Relaxed structures from a DFT study of the ligand transfer O* + Hacac → O-H* + acac*, which hands acac to a top Al atom (originally bonded to 3 O) on bare amorphous Al2O3

They can include metastable forms and reference structures, such as a clean host or a free molecule. Learned potentials proposed many of the starting structures, and made any amorphous part.

A slab (Al36C5H14O59), relaxed in r2SCAN+rVV10 with the first 52 atoms held:
114
Lattice="10.3634 0 0 -0.0736 10.699 0 0 0 27.5" pbc="T T F"
H 0.559 4.656 6
H 9.607 0.713 6.199
H 5.632 10.403 6.731
O 0.467 5.129 6.829
O 9.748 10.666 6.761
H 9.216 6.821 7.071
O 5.081 10.394 7.52
H 5.85 3.325 7.611
H 1.074 0.032 7.696
O 8.667 6.339 7.703
O 9.895 2.857 7.856
O 7.309 9.059 7.923
O 7.394 1.112 8.008
O 5.21 2.731 8.013
O 2.407 3.369 8.13
Al 9.449 4.684 8.081
Al 1.776 5.05 8.104
O 2.843 6.349 8.106
Al 8.641 10.293 8.097
O 1.708 0.529 8.281
Al 1.059 2.227 8.485
Al 5.694 1.061 8.626
O 7.882 4.029 8.639
O 9.609 8.793 8.656
Al 8.473 2.212 8.85
Al 5.698 9.097 8.78
Al 8.071 7.672 8.858
O 3.776 9.044 9.201
Al 3.864 3.176 9.336
O 0.419 4.942 9.326
O 9.387 0.712 9.424
Al 3.141 7.388 9.432
O 4.031 1.361 9.509
O 6.329 7.542 9.528
Al 2.936 10.63 9.5
O 5.972 10.427 9.972
Al 6.879 4.149 10.114
O 0.801 2.328 10.245
O 5.134 4.168 10.174
Al 10.305 8.272 10.16
O 1.593 7.613 10.329
O 9.011 7.104 10.36
O 7.605 2.534 10.503
O 2.728 4.054 10.619
Al 0.226 0.58 10.739
O 4.096 6.629 10.674
Al 0.954 4.024 10.781
O 1.936 10.629 10.955
O 7.274 5.504 11.122
Al 5.875 6.843 11.183
O 9.971 9.604 11.252
Al 4.009 4.947 11.604
Al 5.859 10.121 11.678
Al 8.944 6.014 11.763
Al 8.115 1.855 12.006
O 10.124 4.602 11.99
Al 1.897 7.189 12.06
O 9.788 1.366 12.166
O 6.248 8.404 12.161
O 7.284 0.347 12.384
O 0.172 7.331 12.521
O 2.48 5.621 12.626
O 5.218 5.936 12.641
O 4.389 10.553 12.602
O 4.541 3.464 12.726
Al 2.484 10.378 12.685
Al 10.114 8.988 12.886
O 2.618 8.519 12.969
O 2.254 1.435 13.333
O 7.55 2.695 13.501
O 8.532 5.876 13.484
O 0.793 10.226 13.54
Al 0.412 1.278 13.683
O 8.561 8.977 13.719
Al 3.434 2.599 13.836
Al 6.896 8.353 13.825
Al 5.895 3.232 13.879
Al 9.861 4.602 13.895
Al 7.918 10.609 13.97
O -0.005 2.916 14.241
Al 4.883 0.028 14.377
Al 2.382 5.354 14.392
Al 5.123 6.044 14.361
O 4.945 1.798 14.555
O 6.398 9.948 14.589
O 9.161 0.866 14.766
O 0.699 5.603 14.775
Al 2.753 8.345 14.793
O 2.929 3.835 14.893
O 6.088 4.649 14.923
O 3.533 6.658 14.915
O 6.426 7.097 14.867
Al 8.708 2.589 15.031
Al 7.74 5.768 15.121
O 3.602 9.801 15.141
O 8.708 4.29 15.38
Al -0.001 7.008 15.556
O 1.229 8.148 15.586
O 8.774 6.876 16.07
O 7.507 2.164 16.437
H 6.079 3.317 16.809
H 7.765 9.815 16.933
C 7.147 1.131 17.116
H 2.861 2.285 17.126
H 9.133 0.304 17.155
O 5.175 3.265 17.188
C 8.119 0.045 17.442
C 4.894 2.038 17.535
C 5.827 1.015 17.573
C 3.477 1.855 17.921
H 5.52 0.072 18.001
H 3.232 0.808 18.07
H 7.994 10.531 18.512
H 3.262 2.425 18.829

A slab (Al36C5H14O59), relaxed in r2SCAN+rVV10 with the first 52 atoms held:
114
Lattice="10.3634 0 0 -0.0736 10.699 0 0 0 27.5" pbc="T T F"
H 0.559 4.656 6
H 9.607 0.713 6.199
H 5.632 10.403 6.731
O 0.467 5.129 6.829
O 9.748 10.666 6.761
H 9.216 6.821 7.071
O 5.081 10.394 7.52
H 5.85 3.325 7.611
H 1.074 0.032 7.696
O 8.667 6.339 7.703
O 9.895 2.857 7.856
O 7.309 9.059 7.923
O 7.394 1.112 8.008
O 5.21 2.731 8.013
O 2.407 3.369 8.13
Al 9.449 4.684 8.081
Al 1.776 5.05 8.104
O 2.843 6.349 8.106
Al 8.641 10.293 8.097
O 1.708 0.529 8.281
Al 1.059 2.227 8.485
Al 5.694 1.061 8.626
O 7.882 4.029 8.639
O 9.609 8.793 8.656
Al 8.473 2.212 8.85
Al 5.698 9.097 8.78
Al 8.071 7.672 8.858
O 3.776 9.044 9.201
Al 3.864 3.176 9.336
O 0.419 4.942 9.326
O 9.387 0.712 9.424
Al 3.141 7.388 9.432
O 4.031 1.361 9.509
O 6.329 7.542 9.528
Al 2.936 10.63 9.5
O 5.972 10.427 9.972
Al 6.879 4.149 10.114
O 0.801 2.328 10.245
O 5.134 4.168 10.174
Al 10.305 8.272 10.16
O 1.593 7.613 10.329
O 9.011 7.104 10.36
O 7.605 2.534 10.503
O 2.728 4.054 10.619
Al 0.226 0.58 10.739
O 4.096 6.629 10.674
Al 0.954 4.024 10.781
O 1.936 10.629 10.955
O 7.274 5.504 11.122
Al 5.875 6.843 11.183
O 9.971 9.604 11.252
Al 4.009 4.947 11.604
Al 5.929 10.134 11.692
Al 8.919 6.005 11.782
Al 8.113 1.908 12.027
O 10.092 4.551 11.991
Al 1.83 7.184 12.057
O 9.803 1.384 12.18
O 6.332 8.409 12.157
O 7.266 0.423 12.508
O 2.437 5.623 12.603
O 5.201 5.967 12.645
O 0.11 7.371 12.57
O 4.418 10.523 12.567
O 4.59 3.513 12.726
Al 2.555 10.353 12.661
O 2.578 8.518 12.921
Al 10.08 9.066 12.927
O 2.398 1.476 13.203
O 7.607 3.01 13.244
Al 0.645 1.382 13.473
O 8.509 5.812 13.523
O 0.796 10.322 13.558
Al 3.544 2.629 13.825
Al 6.009 3.283 13.832
Al 9.692 4.418 13.848
O 8.56 9.12 13.832
Al 6.922 8.369 13.852
Al 7.847 0.016 14.181
O 0.091 2.787 14.324
Al 4.845 0.034 14.351
Al 2.316 5.328 14.36
Al 5.102 6.062 14.36
O 5.027 1.804 14.523
O 6.281 9.879 14.618
O 0.605 5.447 14.704
Al 2.694 8.332 14.732
O 2.93 3.83 14.867
O 3.48 6.653 14.894
O 6.429 7.087 14.859
O 6.046 4.661 14.963
O 3.444 9.871 15.017
Al 7.682 5.679 15.159
O 8.571 1.026 15.306
O 8.656 4.147 15.448
Al 10.268 6.908 15.377
O 1.123 8.077 15.411
Al 9.251 2.549 15.623
O 8.756 6.752 16.082
H 0.713 10.576 16.096
H 4.359 4.017 16.896
C 0.679 0.174 17.149
O 10.316 2.468 17.099
C 0.931 1.626 17.306
H 0.751 3.952 17.316
H 9.951 10.618 17.442
O 1.612 4.397 17.528
C 2.194 2.106 17.634
C 2.511 3.462 17.677
H 1.336 10.284 17.7
H 2.99 1.393 17.789
C 3.89 3.947 17.885
H 3.886 4.94 18.332
H 4.47 3.25 18.488

A slab (Al36C5H14O59), relaxed in r2SCAN+rVV10 with the first 52 atoms held:
114
Lattice="10.3634 0 0 -0.0736 10.699 0 0 0 27.5" pbc="T T F"
H 0.559 4.656 6
H 9.607 0.713 6.199
H 5.632 10.403 6.731
O 0.467 5.129 6.829
O 9.748 10.666 6.761
H 9.216 6.821 7.071
O 5.081 10.394 7.52
H 5.85 3.325 7.611
H 1.074 0.032 7.696
O 8.667 6.339 7.703
O 9.895 2.857 7.856
O 7.309 9.059 7.923
O 7.394 1.112 8.008
O 5.21 2.731 8.013
O 2.407 3.369 8.13
Al 9.449 4.684 8.081
Al 1.776 5.05 8.104
O 2.843 6.349 8.106
Al 8.641 10.293 8.097
O 1.708 0.529 8.281
Al 1.059 2.227 8.485
Al 5.694 1.061 8.626
O 7.882 4.029 8.639
O 9.609 8.793 8.656
Al 8.473 2.212 8.85
Al 5.698 9.097 8.78
Al 8.071 7.672 8.858
O 3.776 9.044 9.201
Al 3.864 3.176 9.336
O 0.419 4.942 9.326
O 9.387 0.712 9.424
Al 3.141 7.388 9.432
O 4.031 1.361 9.509
O 6.329 7.542 9.528
Al 2.936 10.63 9.5
O 5.972 10.427 9.972
Al 6.879 4.149 10.114
O 0.801 2.328 10.245
O 5.134 4.168 10.174
Al 10.305 8.272 10.16
O 1.593 7.613 10.329
O 9.011 7.104 10.36
O 7.605 2.534 10.503
O 2.728 4.054 10.619
Al 0.226 0.58 10.739
O 4.096 6.629 10.674
Al 0.954 4.024 10.781
O 1.936 10.629 10.955
O 7.274 5.504 11.122
Al 5.875 6.843 11.183
O 9.971 9.604 11.252
Al 4.009 4.947 11.604
Al 5.887 10.109 11.679
Al 8.952 6.035 11.779
Al 8.089 1.832 11.995
O 10.154 4.614 12.007
Al 1.832 7.172 12.052
O 6.288 8.395 12.149
O 9.772 1.374 12.175
O 7.241 0.375 12.477
O 0.107 7.335 12.484
O 4.393 10.54 12.55
O 2.46 5.619 12.626
O 5.208 5.946 12.645
O 4.576 3.487 12.702
Al 2.519 10.344 12.69
O 2.544 8.509 12.938
Al 10.101 9.007 12.94
O 2.334 1.491 13.209
O 7.578 2.801 13.413
Al 0.583 1.376 13.512
O 8.515 5.828 13.49
O 0.77 10.318 13.549
Al 3.512 2.603 13.786
Al 6.92 8.343 13.823
O 8.544 9.071 13.767
Al 5.929 3.283 13.857
Al 9.89 4.669 13.906
Al 7.793 10.633 14.137
O 0.012 2.881 14.206
Al 4.848 0.032 14.328
Al 2.374 5.407 14.39
Al 5.132 6.072 14.365
O 4.991 1.805 14.517
O 6.278 9.864 14.595
O 2.958 3.841 14.847
O 0.714 5.566 14.847
Al 2.668 8.367 14.769
Al 8.729 2.641 14.864
O 6.065 4.658 14.936
O 3.533 6.693 14.899
O 6.446 7.093 14.863
O 3.414 9.922 14.959
Al 7.749 5.771 15.146
O 8.674 0.979 15.183
O 8.688 4.242 15.422
O 1.151 8.124 15.501
Al 0.123 6.856 16.015
O 8.783 6.82 16.079
H 2.699 3.824 16.288
H 1.488 1.774 16.503
O 2.324 4.211 17.175
C 1.512 2.005 17.573
O 0.665 6.256 17.645
C 1.424 3.482 17.756
H 2.471 1.64 17.947
H 0.7 1.472 18.061
C 0.071 5.434 18.417
H 8.563 6.368 18.448
C 0.433 4.078 18.519
H 10.163 3.437 19.115
C 9.263 5.952 19.18
H 8.783 5.195 19.796
H 9.595 6.783 19.807

A slab (Al36C5H14O59), relaxed in r2SCAN+rVV10 with the first 52 atoms held:
114
Lattice="10.3634 0 0 -0.0736 10.699 0 0 0 30" pbc="T T F"
H 0.559 4.656 6
H 9.607 0.713 6.199
H 5.632 10.403 6.731
O 0.467 5.129 6.829
O 9.748 10.666 6.761
H 9.216 6.821 7.071
O 5.081 10.394 7.52
H 5.85 3.325 7.611
H 1.074 0.032 7.696
O 8.667 6.339 7.703
O 9.895 2.857 7.856
O 7.309 9.059 7.923
O 7.394 1.112 8.008
O 5.21 2.731 8.013
O 2.407 3.369 8.13
Al 9.449 4.684 8.081
Al 1.776 5.05 8.104
O 2.843 6.349 8.106
Al 8.641 10.293 8.097
O 1.708 0.529 8.281
Al 1.059 2.227 8.485
Al 5.694 1.061 8.626
O 7.882 4.029 8.639
O 9.609 8.793 8.656
Al 8.473 2.212 8.85
Al 5.698 9.097 8.78
Al 8.071 7.672 8.858
O 3.776 9.044 9.201
Al 3.864 3.176 9.336
O 0.419 4.942 9.326
O 9.387 0.712 9.424
Al 3.141 7.388 9.432
O 4.031 1.361 9.509
O 6.329 7.542 9.528
Al 2.936 10.63 9.5
O 5.972 10.427 9.972
Al 6.879 4.149 10.114
O 0.801 2.328 10.245
O 5.134 4.168 10.174
Al 10.305 8.272 10.16
O 1.593 7.613 10.329
O 9.011 7.104 10.36
O 7.605 2.534 10.503
O 2.728 4.054 10.619
Al 0.226 0.58 10.739
O 4.096 6.629 10.674
Al 0.954 4.024 10.781
O 1.936 10.629 10.955
O 7.274 5.504 11.122
Al 5.875 6.843 11.183
O 9.971 9.604 11.252
Al 4.009 4.947 11.604
Al 5.91 10.145 11.691
Al 8.939 6.024 11.774
Al 8.102 1.904 12.031
O 10.108 4.56 11.989
Al 1.801 7.174 12.061
O 9.794 1.378 12.189
O 6.314 8.417 12.151
O 7.254 0.413 12.518
O 0.073 7.352 12.495
O 2.447 5.622 12.59
O 4.392 10.486 12.581
O 4.551 3.51 12.728
O 5.207 5.979 12.654
Al 2.518 10.326 12.681
Al 10.051 9.029 12.93
O 2.503 8.492 12.991
O 2.368 1.438 13.239
O 7.56 2.983 13.248
Al 0.605 1.354 13.514
O 8.505 5.813 13.492
O 0.759 10.286 13.587
Al 3.508 2.613 13.833
Al 5.968 3.256 13.823
Al 9.758 4.471 13.835
Al 6.902 8.399 13.826
O 8.54 9.127 13.863
Al 7.853 0.05 14.204
O 0.111 2.817 14.317
Al 2.349 5.312 14.334
Al 4.822 0.017 14.362
Al 5.109 6.078 14.366
O 5 1.787 14.512
O 6.282 9.893 14.644
O 0.644 5.482 14.683
Al 2.643 8.316 14.815
O 2.918 3.815 14.881
O 6.048 4.662 14.93
O 3.498 6.642 14.905
O 6.49 7.091 14.868
Al 7.654 5.611 15.035
O 3.442 9.841 15.049
O 8.631 1.075 15.296
O 8.69 4.213 15.415
Al 9.311 2.613 15.655
O 1.202 7.95 15.704
Al 0.232 6.573 15.997
O 8.8 6.736 16.119
H 8.467 7.634 16.2
H 1.921 1.081 16.378
O 10.236 2.761 17.166
C 1.687 1.261 17.435
O 0.584 5.557 17.43
C 1.079 2.618 17.569
H 3.078 6.516 17.584
H 0.977 0.487 17.73
H 2.618 1.16 17.989
C 1.622 5.036 17.979
C 1.841 3.663 18.103
H 2.802 3.382 18.51
C 2.671 5.991 18.454
H 3.481 5.499 18.986
H 2.206 6.747 19.088

A slab (Al36C5H14O59), relaxed in r2SCAN+rVV10 with the first 52 atoms held:
114
Lattice="10.3634 0 0 -0.0736 10.699 0 0 0 30" pbc="T T F"
H 0.559 4.656 6
H 9.607 0.713 6.199
H 5.632 10.403 6.731
O 0.467 5.129 6.829
O 9.748 10.666 6.761
H 9.216 6.821 7.071
O 5.081 10.394 7.52
H 5.85 3.325 7.611
H 1.074 0.032 7.696
O 8.667 6.339 7.703
O 9.895 2.857 7.856
O 7.309 9.059 7.923
O 7.394 1.112 8.008
O 5.21 2.731 8.013
O 2.407 3.369 8.13
Al 9.449 4.684 8.081
Al 1.776 5.05 8.104
O 2.843 6.349 8.106
Al 8.641 10.293 8.097
O 1.708 0.529 8.281
Al 1.059 2.227 8.485
Al 5.694 1.061 8.626
O 7.882 4.029 8.639
O 9.609 8.793 8.656
Al 8.473 2.212 8.85
Al 5.698 9.097 8.78
Al 8.071 7.672 8.858
O 3.776 9.044 9.201
Al 3.864 3.176 9.336
O 0.419 4.942 9.326
O 9.387 0.712 9.424
Al 3.141 7.388 9.432
O 4.031 1.361 9.509
O 6.329 7.542 9.528
Al 2.936 10.63 9.5
O 5.972 10.427 9.972
Al 6.879 4.149 10.114
O 0.801 2.328 10.245
O 5.134 4.168 10.174
Al 10.305 8.272 10.16
O 1.593 7.613 10.329
O 9.011 7.104 10.36
O 7.605 2.534 10.503
O 2.728 4.054 10.619
Al 0.226 0.58 10.739
O 4.096 6.629 10.674
Al 0.954 4.024 10.781
O 1.936 10.629 10.955
O 7.274 5.504 11.122
Al 5.875 6.843 11.183
O 9.971 9.604 11.252
Al 4.009 4.947 11.604
Al 5.903 10.113 11.676
Al 8.982 6.054 11.773
Al 8.099 1.826 11.985
O 10.149 4.602 12.017
Al 1.841 7.16 12.021
O 6.293 8.393 12.146
O 9.782 1.413 12.167
O 0.103 7.287 12.415
O 7.276 0.355 12.476
O 4.42 10.571 12.546
Al 2.543 10.412 12.639
O 4.583 3.493 12.703
O 2.457 5.632 12.658
O 5.201 5.971 12.658
O 2.588 8.557 12.798
Al 10.234 8.936 13.078
O 2.373 1.566 13.176
O 7.577 2.792 13.408
Al 0.63 1.437 13.465
O 8.517 5.846 13.498
O 0.818 10.399 13.499
Al 3.5 2.68 13.85
Al 5.921 3.25 13.839
Al 6.925 8.326 13.803
O 8.577 9.021 13.817
Al 9.9 4.668 13.901
Al 7.825 10.603 14.126
O 0.011 2.895 14.214
Al 4.853 0.042 14.322
Al 2.32 5.422 14.441
Al 5.065 6.081 14.367
O 4.99 1.813 14.533
Al 2.642 8.406 14.592
O 6.287 9.848 14.583
O 0.93 8.187 14.848
Al 8.734 2.617 14.851
O 2.999 3.934 14.885
O 6.041 4.656 14.908
O 0.644 5.608 14.886
O 3.48 6.773 14.902
O 6.451 7.072 14.878
O 3.412 9.912 14.938
Al 7.642 5.634 15.041
O 8.646 0.966 15.207
O 8.654 4.221 15.412
Al 0.178 7.056 15.964
O 8.747 6.677 16.124
H 8.344 7.435 16.558
O 10.069 8.509 17.144
H 0.011 0.413 17.227
O 1.418 6.508 17.202
H 3.991 6.295 17.634
C 0.584 9.182 17.767
C 2.155 7.31 17.891
C 1.838 8.647 18.114
C 0.213 10.579 18.14
C 3.396 6.703 18.455
H 1.087 0.405 18.656
H 2.536 9.264 18.66
H 9.682 10.559 18.767
H 3.987 7.416 19.024
H 3.121 5.858 19.09
